Relaxed surfaces of BNi12Ga4 (P4/mmm)

Miller indices refer to the conventional cell with roughly a = 5.1 Å, c = 7.1 Å. A slab's termination, or an adsorbate's site, needn't be the most stable one. Unless it was free, the lattice is the bulk crystal's, which may come from another functional.

A (101) slab (3 B, 12 Ga and 36 Ni atoms), relaxed in r2SCAN:
51
Lattice="5.095 0 0 0 8.753 0 0 0 24.4734" pbc="T T F"
Ga 0 0.002 6.998
Ga 2.548 4.316 6.985
Ni 0 4.188 7.052
Ni 1.354 6.641 7.06
Ni 3.741 6.641 7.06
Ni 2.548 0.031 7.161
Ni 1.293 2.121 7.155
Ni 3.802 2.121 7.155
B 0 5.789 8.023
Ni 1.272 0.647 9.134
Ni 3.823 0.647 9.134
Ga 0 2.82 9.139
Ni 2.548 2.843 9.12
Ni 1.326 5.017 9.168
Ni 3.769 5.017 9.168
Ni 0 7.301 9.213
Ga 2.548 7.251 9.17
Ni 0 1.275 11.141
Ga 2.548 1.342 11.17
Ni 1.333 3.6 11.153
Ni 3.762 3.6 11.153
Ga 0 5.783 11.214
Ni 2.548 5.778 11.213
Ni 1.288 7.933 11.222
Ni 3.807 7.933 11.222
B 0 2.822 12.237
Ni 1.333 2.043 13.32
Ni 3.762 2.043 13.32
Ga 2.548 4.301 13.304
Ni 0 4.368 13.333
Ni 1.288 6.463 13.252
Ni 3.807 6.463 13.252
Ga 0 8.613 13.26
Ni 2.548 8.618 13.261
Ni 1.326 0.626 15.305
Ni 3.769 0.626 15.305
Ga 0 2.823 15.334
Ni 1.272 4.997 15.339
Ni 3.823 4.997 15.339
Ni 0 7.095 15.261
Ga 2.548 7.145 15.303
Ni 2.548 2.8 15.353
B 0 8.607 16.45
Ni 1.293 3.522 17.318
Ni 3.802 3.522 17.318
Ni 2.548 5.612 17.312
Ni 0 1.456 17.421
Ni 1.354 7.755 17.414
Ni 3.741 7.755 17.414
Ga 2.548 1.327 17.488
Ga 0 5.641 17.475

A (101) slab with H2O added as an adsorbate (6 B, 24 Ga, 2 H, 72 Ni and 1 O atoms), relaxed in r2SCAN with the first 52 atoms held:
105
Lattice="5.095 8.753 0 -5.095 8.753 0 0 0 24.4734" pbc="T T F"
Ga 0 0.002 5.748
Ga 0 8.755 5.748
Ga -2.548 13.069 5.735
Ga 2.548 13.069 5.735
Ni 0 4.188 5.802
Ni -3.741 6.641 5.81
Ni -1.354 6.641 5.81
Ni 1.354 6.641 5.81
Ni 3.741 6.641 5.81
Ni 0 12.941 5.802
Ni -2.548 8.784 5.911
Ni 2.548 8.784 5.911
Ni -3.802 10.874 5.905
Ni -1.293 10.874 5.905
Ni 1.293 10.874 5.905
Ni 3.802 10.874 5.905
B 0 5.789 6.773
B 0 14.542 6.773
Ga 0 2.82 7.889
Ni -1.326 5.017 7.918
Ni 1.326 5.017 7.918
Ga -2.548 7.251 7.92
Ga 2.548 7.251 7.92
Ni -3.823 9.4 7.884
Ni -1.272 9.4 7.884
Ni 1.272 9.4 7.884
Ni 3.823 9.4 7.884
Ni -2.548 11.596 7.87
Ga 0 11.573 7.889
Ni 2.548 11.596 7.87
Ni -1.326 13.77 7.918
Ni 1.326 13.77 7.918
Ni 0 7.301 7.963
Ni 0 16.054 7.963
Ni 0 1.275 9.891
Ni -1.333 3.6 9.903
Ni 1.333 3.6 9.903
Ni 0 10.028 9.891
Ga -2.548 10.095 9.92
Ga 2.548 10.095 9.92
Ni -1.333 12.353 9.903
Ni 1.333 12.353 9.903
Ni -2.548 5.778 9.963
Ga 0 5.783 9.964
Ni 2.548 5.778 9.963
Ni -3.807 7.933 9.972
Ni -1.288 7.933 9.972
Ni 1.288 7.933 9.972
Ni 3.807 7.933 9.972
Ga 0 14.536 9.964
B 0 2.822 10.987
B 0 11.575 10.987
Ni -1.291 6.461 12
Ni 1.291 6.461 12
Ni -2.56 8.62 12.025
Ga -0.001 8.607 12
Ni 2.56 8.619 12.022
Ni -1.285 15.215 12
Ni 1.285 15.214 12
Ga 0.001 17.368 12.02
Ni 0 4.365 12.084
Ni -3.766 10.794 12.076
Ni -1.334 10.792 12.062
Ni 1.334 10.791 12.06
Ni 3.765 10.794 12.074
Ga -2.546 13.054 12.051
Ni 0 13.118 12.084
Ga 2.545 13.054 12.051
Ni 0 7.087 14.003
Ni -1.319 9.371 14.042
Ni 1.318 9.369 14.038
Ni -0.001 15.858 14.012
Ga 0.001 2.808 14.095
Ni -1.274 4.992 14.083
Ni 1.274 4.992 14.085
Ga -2.551 7.142 14.052
Ga 2.551 7.143 14.053
Ni -3.781 9.406 14.103
Ni 3.783 9.403 14.095
Ni -2.532 11.556 14.092
Ga 0 11.573 14.079
Ni 2.533 11.555 14.09
Ni -1.27 13.753 14.089
Ni 1.269 13.753 14.09
B 0 8.595 15.195
B 0 17.35 15.232
Ni -1.293 3.493 16.039
Ni 1.297 3.496 16.041
Ni -2.537 5.582 16.067
Ni 2.541 5.59 16.068
Ni -1.287 12.264 16.067
Ni 1.288 12.262 16.069
Ga 0.001 5.62 16.222
Ni -3.736 7.716 16.163
Ni -1.351 7.734 16.156
Ni 1.349 7.734 16.16
Ni 3.732 7.727 16.167
Ga -2.5 10.06 16.212
Ga 2.496 10.057 16.19
Ni -0.004 10.193 16.17
Ga -0.002 14.378 16.231
Ni 0.011 1.373 16.34
O -0.009 1.64 18.398
H -0.267 2.556 18.571
H 4.361 9.846 18.727

A (101) slab with NH3 added as an adsorbate (6 B, 24 Ga, 3 H, 1 N and 72 Ni atoms), relaxed in r2SCAN with the first 52 atoms held:
106
Lattice="5.095 8.753 0 -5.095 8.753 0 0 0 24.4734" pbc="T T F"
Ga 0 0.002 5.748
Ga 0 8.755 5.748
Ga -2.548 13.069 5.735
Ga 2.548 13.069 5.735
Ni 0 4.188 5.802
Ni -3.741 6.641 5.81
Ni -1.354 6.641 5.81
Ni 1.354 6.641 5.81
Ni 3.741 6.641 5.81
Ni 0 12.941 5.802
Ni -2.548 8.784 5.911
Ni 2.548 8.784 5.911
Ni -3.802 10.874 5.905
Ni -1.293 10.874 5.905
Ni 1.293 10.874 5.905
Ni 3.802 10.874 5.905
B 0 5.789 6.773
B 0 14.542 6.773
Ga 0 2.82 7.889
Ni -1.326 5.017 7.918
Ni 1.326 5.017 7.918
Ga -2.548 7.251 7.92
Ga 2.548 7.251 7.92
Ni -3.823 9.4 7.884
Ni -1.272 9.4 7.884
Ni 1.272 9.4 7.884
Ni 3.823 9.4 7.884
Ni -2.548 11.596 7.87
Ga 0 11.573 7.889
Ni 2.548 11.596 7.87
Ni -1.326 13.77 7.918
Ni 1.326 13.77 7.918
Ni 0 7.301 7.963
Ni 0 16.054 7.963
Ni 0 1.275 9.891
Ni -1.333 3.6 9.903
Ni 1.333 3.6 9.903
Ni 0 10.028 9.891
Ga -2.548 10.095 9.92
Ga 2.548 10.095 9.92
Ni -1.333 12.353 9.903
Ni 1.333 12.353 9.903
Ni -2.548 5.778 9.963
Ga 0 5.783 9.964
Ni 2.548 5.778 9.963
Ni -3.807 7.933 9.972
Ni -1.288 7.933 9.972
Ni 1.288 7.933 9.972
Ni 3.807 7.933 9.972
Ga 0 14.536 9.964
B 0 2.822 10.987
B 0 11.575 10.987
Ni -1.292 6.462 12
Ni 1.291 6.462 12
Ni -2.561 8.621 12.023
Ga 0 8.608 11.999
Ni 2.561 8.621 12.022
Ni -1.284 15.216 12.001
Ni 1.283 15.216 12.001
Ga 0 17.37 12.022
Ni 0 4.365 12.084
Ni -3.766 10.795 12.075
Ni -1.335 10.793 12.061
Ni 1.334 10.793 12.061
Ni 3.765 10.795 12.075
Ga -2.545 13.056 12.052
Ni 0 13.118 12.084
Ga 2.544 13.056 12.052
Ni -0.001 7.088 14
Ni -1.32 9.37 14.037
Ni 1.319 9.37 14.037
Ni -0.001 15.865 14.017
Ga 0 2.811 14.091
Ni -1.275 4.993 14.086
Ni 1.274 4.993 14.086
Ga -2.553 7.145 14.052
Ga 2.552 7.145 14.052
Ni -3.788 9.412 14.105
Ni 3.786 9.411 14.104
Ni -2.532 11.558 14.093
Ga 0 11.575 14.079
Ni 2.531 11.558 14.093
Ni -1.268 13.756 14.091
Ni 1.267 13.757 14.091
B -0.001 8.596 15.191
B -0.001 17.358 15.243
Ni -1.292 3.496 16.04
Ni 1.292 3.496 16.04
Ni -2.541 5.588 16.068
Ni 2.54 5.589 16.068
Ni -1.286 12.265 16.07
Ni 1.285 12.264 16.07
Ga -0.001 5.626 16.219
Ni -3.736 7.72 16.168
Ni -1.351 7.735 16.154
Ni 1.349 7.735 16.155
Ni 3.734 7.721 16.167
Ga -2.492 10.055 16.19
Ga 2.492 10.055 16.191
Ni -0.001 10.194 16.167
Ga -0.001 14.38 16.236
Ni 0 1.386 16.374
N -0.008 1.657 18.352
H 0.844 2.081 18.702
H -0.79 2.216 18.678
H -0.092 0.73 18.756
